Relaxed structures: R-3m Sr2NBr(10-11) on I-42d CuGaS2(110)

4 cells of Sr2NBr(10-11) on 3 of CuGaS2(110), with [01-1-1] along [1-10]; the film is strained by +3.6% and −1.7% in the plane and −0.3% along its normal. The learned potential PET-MAD placed the film on the substrate, for up to three pairs of terminations. DFT then relaxed up to 6 Å on each side of the interface, with the rest of the substrate held and the rest of the film rigid, and the same atoms of each slab alone.

The interface (24 Br, 36 Cu, 36 Ga, 24 N, 72 S and 48 Sr atoms), relaxed in r2SCAN+rVV10:
240
Lattice="4.3727 6.0972 0 -14.9392 6.0972 0 0 0 57.6" pbc="T T F"
S -3.189 2.336 7.292
S -11.691 8.434 7.292
S -5.254 8.434 7.292
S -7.486 5.406 7.617
S -1.048 5.406 7.617
S -9.55 11.504 7.617
Cu -7.807 3.237 8.146
Cu -1.369 3.237 8.146
Ga -12.011 6.47 8.137
Ga -5.573 6.471 8.137
Ga 0.864 6.471 8.137
Cu -9.871 9.334 8.146
Cu -4.084 2.87 9.314
Cu -12.586 8.968 9.314
Cu -6.149 8.968 9.314
S 0.088 2.283 9.525
S -10.68 5.25 9.492
S -4.242 5.25 9.492
S 2.195 5.25 9.492
Ga -8.563 6.092 9.489
Ga -2.126 6.092 9.489
Ga 4.312 6.092 9.489
S -8.414 8.38 9.525
S -1.976 8.38 9.525
S -3.174 2.287 11.358
Ga -7.451 3.061 11.368
Ga -1.013 3.061 11.368
S -7.455 5.346 11.376
S -1.018 5.346 11.376
Cu -11.732 6.092 11.354
Cu -5.294 6.093 11.354
Cu 1.143 6.093 11.354
S -11.676 8.384 11.358
S -5.239 8.384 11.358
Ga -9.515 9.158 11.368
S -9.52 11.443 11.376
Cu 0 0 13.245
S 0.029 2.285 13.246
Ga -4.251 3.049 13.245
Ga 2.186 3.049 13.245
S -10.657 5.336 13.243
S -4.219 5.337 13.243
S 2.218 5.337 13.243
Cu -8.502 6.097 13.245
Cu -2.065 6.097 13.245
S -8.472 8.382 13.246
S -2.035 8.382 13.246
Ga -6.316 9.146 13.245
S -3.187 2.288 15.122
Cu -7.47 3.049 15.12
Cu -1.032 3.049 15.12
S -7.44 5.334 15.118
S -1.003 5.334 15.118
Ga -11.721 6.097 15.12
Ga -5.283 6.097 15.12
Ga 1.154 6.097 15.12
S -11.689 8.385 15.122
S -5.252 8.385 15.122
Cu -9.534 9.146 15.12
S -9.505 11.431 15.118
Ga 0 0 16.996
S 0.031 2.288 16.994
Cu -4.251 3.049 16.996
Cu 2.186 3.049 16.996
S -10.659 5.334 16.998
S -4.221 5.334 16.998
S 2.216 5.334 16.998
Ga -8.502 6.097 16.996
Ga -2.065 6.097 16.996
S -8.47 8.385 16.994
S -2.033 8.385 16.994
Cu -6.316 9.146 16.996
S -3.189 2.285 18.87
Ga -7.47 3.049 18.872
Ga -1.032 3.049 18.872
S -7.438 5.337 18.874
S -1.001 5.337 18.874
Cu -11.721 6.097 18.872
Cu -5.283 6.097 18.872
Cu 1.154 6.097 18.872
S -11.691 8.382 18.87
S -5.254 8.382 18.87
Ga -9.534 9.146 18.872
S -9.503 11.434 18.874
Cu 0 0 20.748
S 0.029 2.285 20.749
Ga -4.251 3.049 20.748
Ga 2.186 3.049 20.748
S -10.657 5.336 20.746
S -4.219 5.337 20.746
S 2.218 5.337 20.746
Cu -8.502 6.097 20.748
Cu -2.065 6.097 20.748
S -8.472 8.382 20.749
S -2.035 8.382 20.749
Ga -6.316 9.146 20.748
S -3.187 2.288 22.625
Cu -7.47 3.049 22.623
Cu -1.032 3.049 22.623
S -7.44 5.334 22.622
S -1.003 5.334 22.622
Ga -11.721 6.097 22.623
Ga -5.283 6.097 22.623
Ga 1.154 6.097 22.623
S -11.689 8.385 22.625
S -5.252 8.385 22.625
Cu -9.534 9.146 22.623
S -9.505 11.431 22.622
S 0.017 2.3 24.498
Cu -4.26 3.019 24.537
Cu 2.173 3.059 24.518
S -10.637 5.33 24.485
S -4.208 5.319 24.514
S 2.224 5.352 24.529
Ga -14.925 6.104 24.493
Ga -8.497 6.127 24.477
Ga -2.049 6.104 24.511
S -8.461 8.403 24.482
S -2.06 8.39 24.501
Cu -6.318 9.156 24.483
S -7.442 5.346 26.347
S -11.603 8.29 26.297
S -9.41 11.429 26.322
S -3.198 2.123 26.385
Ga -1.109 3.055 26.368
S -0.968 5.338 26.39
S -5.338 8.352 26.368
Ga -9.489 9.147 26.393
Ga -3.208 9.14 26.357
Cu -11.585 5.996 26.454
Cu -5.247 6.048 26.458
Cu 1.307 5.845 26.663
Ga 1.94 3.437 27.522
Ga -4.541 3.351 27.708
Cu -0.221 0.098 27.825
Cu -8.921 6.226 27.767
Cu -2.124 6.286 28.108
S 0.069 2.297 28.165
Ga -6.379 9.261 28.214
S -8.531 8.389 28.327
S -2.136 8.564 28.257
S -4.19 5.396 28.37
S -10.808 5.365 28.467
S 2.358 5.271 28.647
Br -5.241 8.294 30.095
Br -0.642 6.082 30.157
Sr -6.918 5.658 30.693
Sr -10.609 7.393 30.808
Sr 0.526 3.169 31.02
Sr -3.134 4.574 31.093
N -12.906 7.301 31.946
N -1.716 2.698 32.031
N -5.492 4.148 32.018
N -9.177 5.692 31.968
Sr -0.397 0.489 32.706
Sr -4.2 1.941 32.696
Sr -7.944 3.471 32.818
Sr -11.604 5.009 32.756
Br -9.947 9.588 33.146
Br 1.3 5.025 33.415
Br -2.53 6.545 33.457
Br -6.237 8.06 33.492
Sr -8.856 6.56 34.245
Sr -1.425 3.479 34.328
Sr -5.187 5.02 34.289
Sr -12.574 8.075 34.255
N -0.08 1.316 35.161
N -3.837 2.832 35.185
N -7.583 4.365 35.186
N -11.305 5.897 35.15
Sr 1.878 6.829 36.071
Sr -1.857 8.354 36.071
Sr -5.592 9.878 36.071
Sr -9.326 11.402 36.071
Br -0.811 5.304 36.821
Br -4.546 6.829 36.821
Br -8.28 8.353 36.821
Br -12.015 9.877 36.821
Sr 0.239 2.251 37.572
Sr -3.496 3.776 37.572
Sr -7.231 5.3 37.572
Sr -10.966 6.824 37.572
N -2.151 1.631 38.494
N -5.886 3.155 38.494
N -9.621 4.679 38.494
N -13.355 6.203 38.494
Sr 3.568 5.581 39.417
Sr -0.167 7.106 39.417
Sr -3.902 8.63 39.417
Sr -7.636 10.154 39.417
Br 0.879 4.056 40.167
Br -2.856 5.581 40.167
Br -6.59 7.105 40.167
Br -10.325 8.629 40.167
Sr -1.806 2.527 40.918
Sr -5.541 4.052 40.918
Sr -9.275 5.576 40.918
Sr -13.01 7.1 40.918
N -0.461 0.383 41.841
N -4.196 1.907 41.841
N -7.931 3.431 41.841
N -11.665 4.955 41.841
Sr 1.523 5.858 42.764
Sr -2.212 7.382 42.764
Sr -5.947 8.906 42.764
Sr -9.681 10.431 42.764
Br -1.166 4.333 43.513
Br -4.901 5.857 43.513
Br -8.635 7.381 43.513
Br -12.37 8.906 43.513
Sr -0.116 1.28 44.264
Sr -3.851 2.804 44.264
Sr -7.585 4.328 44.264
Sr -11.32 5.852 44.264
N 1.858 6.793 45.164
N -1.877 8.306 45.167
N -5.612 9.842 45.164
N -9.347 11.354 45.167
Sr -0.529 6.142 46.027
Sr -7.999 9.191 46.027
Sr 3.152 4.624 46.062
Sr -4.318 7.673 46.062
Br -3.269 4.615 46.924
Br -10.739 7.663 46.924
Br 0.533 3.043 46.951
Br -6.936 6.091 46.951
Sr -5.951 3.019 47.59
Sr -13.42 6.067 47.59
Sr -2.172 1.59 47.734
Sr -9.642 4.639 47.734
N 3.481 5.326 48.406
N -0.249 6.91 48.361
N -3.988 8.375 48.406
N -7.718 9.958 48.361
Sr 1.109 5.061 49.367
Sr -2.469 6.488 49.358
Sr -6.36 8.11 49.367
Sr -9.939 9.537 49.358
Br -1.502 3.645 50.351
Br -8.971 6.693 50.351

The strained slab of R-3m Sr2NBr(10-11) alone (24 Br, 24 N and 48 Sr atoms), relaxed in r2SCAN+rVV10:
96
Lattice="4.3727 6.0972 0 -14.9392 6.0972 0 0 0 33.6" pbc="T T F"
Br -0.429 5.991 6.601
Br -7.898 9.039 6.601
Sr 0.531 3.164 7.639
Sr -3.04 4.594 7.622
Sr -6.938 6.213 7.639
Sr -10.509 7.642 7.622
N -1.694 2.743 8.639
N -5.412 4.333 8.585
N -9.163 5.792 8.639
N -12.882 7.382 8.585
Sr -4.135 1.975 9.251
Sr -11.604 5.024 9.253
Sr -0.369 0.531 9.392
Sr -7.839 3.58 9.392
Br 1.324 5.049 10.034
Br -2.468 6.61 10.002
Br -6.145 8.097 10.034
Br -9.938 9.658 10.002
Sr -1.405 3.524 10.948
Sr -5.09 5.042 10.912
Sr -8.874 6.573 10.949
Sr -12.56 8.091 10.912
N -0.063 1.351 11.798
N -3.802 2.866 11.8
N -7.533 4.399 11.798
N -11.272 5.915 11.8
Sr 1.913 6.854 12.701
Sr -1.821 8.378 12.701
Sr -5.556 9.903 12.701
Sr -9.291 11.427 12.701
Br -0.775 5.329 13.451
Br -4.51 6.853 13.451
Br -8.245 8.377 13.451
Br -11.98 9.902 13.451
Sr 0.275 2.276 14.202
Sr -3.46 3.8 14.202
Sr -7.195 5.324 14.202
Sr -10.93 6.848 14.202
N -2.116 1.655 15.125
N -5.85 3.179 15.125
N -9.585 4.704 15.125
N -13.32 6.228 15.125
Sr 3.603 5.606 16.048
Sr -0.131 7.13 16.048
Sr -3.866 8.655 16.048
Sr -7.601 10.179 16.048
Br 0.915 4.081 16.797
Br -2.82 5.605 16.797
Br -6.555 7.13 16.797
Br -10.29 8.654 16.797
Sr -1.77 2.552 17.548
Sr -5.505 4.076 17.548
Sr -9.24 5.601 17.548
Sr -12.975 7.125 17.548
N -0.426 0.407 18.471
N -4.16 1.931 18.471
N -7.895 3.456 18.471
N -11.63 4.98 18.471
Sr 1.559 5.882 19.394
Sr -2.176 7.407 19.394
Sr -5.911 8.931 19.394
Sr -9.646 10.455 19.394
Br -1.13 4.357 20.144
Br -4.865 5.882 20.144
Br -8.6 7.406 20.144
Br -12.335 8.93 20.144
Sr -0.08 1.304 20.895
Sr -3.815 2.828 20.895
Sr -7.55 4.352 20.895
Sr -11.285 5.877 20.895
N 1.893 6.818 21.795
N -1.842 8.33 21.798
N -5.576 9.866 21.795
N -9.311 11.379 21.798
Sr 3.187 4.649 22.693
Sr -0.494 6.167 22.657
Sr -4.282 7.697 22.693
Sr -7.963 9.215 22.657
Br 0.569 3.067 23.582
Br -3.233 4.639 23.555
Br -6.901 6.116 23.582
Br -10.703 7.688 23.555
Sr -5.915 3.043 24.22
Sr -13.385 6.092 24.22
Sr -2.137 1.615 24.364
Sr -9.606 4.663 24.364
N 3.517 5.351 25.037
N -0.213 6.934 24.991
N -3.953 8.399 25.037
N -7.683 9.983 24.991
Sr 1.145 5.085 25.998
Sr -2.434 6.513 25.988
Sr -6.325 8.134 25.998
Sr -9.903 9.561 25.988
Br -1.466 3.669 26.981
Br -8.936 6.718 26.981
